Relaxed crystal structures

CdZn(SCN)4 (I-4), relaxed in r2SCAN:
{"group": "I-4", "cell": {"a": 11.108, "c": 4.56}, "sites": [["Cd", "2a", 0, 0, 0], ["Zn", "2c", 0, 0.5, 0.25], ["C", "8g", 0.0736, 0.2754, 0.885], ["N", "8g", 0.0445, 0.3612, 0.0135], ["S", "8g", 0.1176, 0.1571, 0.6993]]}

Zn(SCN)2 (Fdd2), relaxed in r2SCAN:
{"group": "Fdd2", "cell": {"a": 15.574, "b": 7.665, "c": 13.204}, "sites": [["Zn", "8a", 0, 0, 0], ["N", "16b", 0.105, -0.0198, 0.0766], ["C", "16b", 0.1752, -0.0099, 0.107], ["S", "16b", 0.2734, 0.0008, 0.1492]]}

CdZn(SCN)4 (P-1), relaxed in r2SCAN:
{"group": "P-1", "cell": {"a": 5.782, "b": 6.841, "c": 7.509, "alpha": 89.34, "beta": 66.94, "gamma": 88.93}, "sites": [["Zn", "1a", 0, 0, 0], ["Cd", "1g", 0, 0.5, 0.5], ["S", "2i", 0.1377, 0.1608, 0.2726], ["C", "2i", 0.4416, 0.1304, 0.1905], ["N", "2i", 0.6591, 0.1037, 0.1315], ["S", "2i", 0.1019, 0.3271, 0.7931], ["C", "2i", 0.407, 0.3495, 0.7023], ["N", "2i", 0.6247, 0.3678, 0.6368]]}

CdZn(SCN)4 (P1), relaxed in r2SCAN:
{"group": "P1", "cell": {"a": 5.709, "b": 6.977, "c": 9.962, "alpha": 105.6, "beta": 60.41, "gamma": 92.56}, "sites": [["Zn", "1a", 0.004, 0.973, 0.068], ["Cd", "1a", -0.0562, 0.6646, 0.4437], ["S", "1a", 0.1089, 0.2, 0.2527], ["C", "1a", 0.432, 0.1309, 0.1676], ["N", "1a", 0.6628, 0.0866, 0.1113], ["S", "1a", 0.7233, 1.0348, 0.5831], ["C", "1a", 0.4839, 0.9842, 0.7432], ["N", "1a", 0.309, 0.9518, 0.8595], ["S", "1a", 0.0046, 0.5643, 0.6606], ["C", "1a", 0.3343, 0.5418, 0.5607], ["N", "1a", 0.5717, 0.521, 0.4874], ["S", "1a", 0.9326, 0.6624, 0.1276], ["C", "1a", 0.6018, 0.6767, 0.2083], ["N", "1a", 0.3674, 0.6812, 0.2652]]}

CaZn(SCN)4 (P1), relaxed in r2SCAN:
{"group": "P1", "cell": {"a": 5.77, "b": 6.899, "c": 9.898, "alpha": 107.44, "beta": 61.61, "gamma": 90.09}, "sites": [["Zn", "1a", 0.004, 0.973, 0.068], ["Ca", "1a", -0.0521, 0.6586, 0.4292], ["S", "1a", 0.098, 0.1962, 0.2715], ["C", "1a", 0.4233, 0.1345, 0.1823], ["N", "1a", 0.6538, 0.0938, 0.1242], ["S", "1a", 0.6856, 1.074, 0.609], ["C", "1a", 0.4639, 1.0101, 0.7588], ["N", "1a", 0.3026, 0.966, 0.8684], ["S", "1a", -0.0141, 0.5909, 0.6867], ["C", "1a", 0.3096, 0.5613, 0.5791], ["N", "1a", 0.5434, 0.5405, 0.5006], ["S", "1a", 0.9544, 0.6554, 0.1174], ["C", "1a", 0.629, 0.6712, 0.1913], ["N", "1a", 0.3992, 0.6773, 0.2459]]}

CaZn(SCN)4 (P-1), relaxed in r2SCAN:
{"group": "P-1", "cell": {"a": 5.79, "b": 7.44, "c": 7.69, "alpha": 88.7, "beta": 59.41, "gamma": 86.21}, "sites": [["Zn", "1a", 0, 0, 0], ["Ca", "1g", 0, 0.5, 0.5], ["S", "2i", 0.0782, 0.164, 0.2804], ["C", "2i", 0.3913, 0.1075, 0.2082], ["N", "2i", 0.6147, 0.0641, 0.1576], ["S", "2i", 0.0382, 0.31, 0.8172], ["C", "2i", 0.3395, 0.3723, 0.7443], ["N", "2i", 0.5532, 0.4214, 0.69]]}

CaZn(SCN)4 (C2), relaxed in r2SCAN:
{"group": "C2", "cell": {"a": 13.788, "b": 4.299, "c": 11.344, "beta": 123.59}, "sites": [["Zn", "2a", 0, 0, 0], ["Ca", "2b", 0, -0.0746, 0.5], ["N", "4c", 0.0592, 0.2015, 0.1817], ["C", "4c", 0.0795, 0.2966, 0.2895], ["S", "4c", 0.1172, 0.4143, 0.4462], ["S", "4c", 0.1468, 0.7062, 0.0056], ["C", "4c", 0.2517, 0.6189, 0.1674], ["N", "4c", 0.3314, 0.5411, 0.2783]]}

PbZn(SCN)4 (C2), relaxed in r2SCAN:
{"group": "C2", "cell": {"a": 13.427, "b": 4.705, "c": 11.234, "beta": 121.23}, "sites": [["Zn", "2a", 0, 0, 0], ["Pb", "2b", 0, 0.0659, 0.5], ["N", "4c", 0.0613, 0.2068, 0.1739], ["C", "4c", 0.0846, 0.3095, 0.2797], ["S", "4c", 0.1225, 0.4505, 0.4302], ["S", "4c", 0.1439, 0.7144, 0.0011], ["C", "4c", 0.2521, 0.7361, 0.1623], ["N", "4c", 0.3327, 0.7443, 0.2761]]}

CdZn(SCN)4 (C2), relaxed in r2SCAN:
{"group": "C2", "cell": {"a": 12.781, "b": 5.375, "c": 10.194, "beta": 123.07}, "sites": [["Zn", "2a", 0, 0, 0], ["Cd", "2b", 0, 0.3903, 0.5], ["N", "4c", 0.0762, 0.2096, 0.186], ["C", "4c", 0.0921, 0.3699, 0.2723], ["S", "4c", 0.1175, 0.5999, 0.3911], ["S", "4c", 0.1433, 0.7449, -0.0138], ["C", "4c", 0.2602, 0.7261, 0.1684], ["N", "4c", 0.3467, 0.6994, 0.2965]]}

SrZn(SCN)4 (C2), relaxed in r2SCAN:
{"group": "C2", "cell": {"a": 13.695, "b": 4.555, "c": 11.394, "beta": 122.78}, "sites": [["Zn", "2a", 0, 0, 0], ["Sr", "2b", 0, -0.0851, 0.5], ["N", "4c", 0.0604, 0.2033, 0.1764], ["C", "4c", 0.0822, 0.2937, 0.2839], ["S", "4c", 0.1212, 0.4058, 0.4393], ["S", "4c", 0.144, 0.7199, -0.0002], ["C", "4c", 0.2478, 0.6538, 0.1615], ["N", "4c", 0.3262, 0.594, 0.2735]]}

CaZn(SCN)4 (P-1), relaxed in r2SCAN:
{"group": "P-1", "cell": {"a": 5.718, "b": 8.172, "c": 6.335, "alpha": 89.46, "beta": 99.99, "gamma": 70.85}, "sites": [["Zn", "1a", 0, 0, 0], ["Ca", "1c", 0, 0.5, 0], ["S", "2i", 0.2484, 0.179, 0.2771], ["C", "2i", 0.5199, 0.1208, 0.1995], ["N", "2i", 0.7163, 0.077, 0.1474], ["S", "2i", 0.1856, 0.726, 0.2845], ["C", "2i", 0.4696, 0.6383, 0.233], ["N", "2i", 0.671, 0.575, 0.1941]]}

CaZn(SCN)4 (I-4), relaxed in r2SCAN:
{"group": "I-4", "cell": {"a": 7.045, "c": 11.163}, "sites": [["Zn", "2a", 0, 0, 0], ["Ca", "2b", 0, 0, 0.5], ["S", "8g", 0.1466, 0.2525, 0.1011], ["C", "8g", 0.1743, 0.1719, 0.2383], ["N", "8g", 0.1894, 0.1206, 0.3373]]}
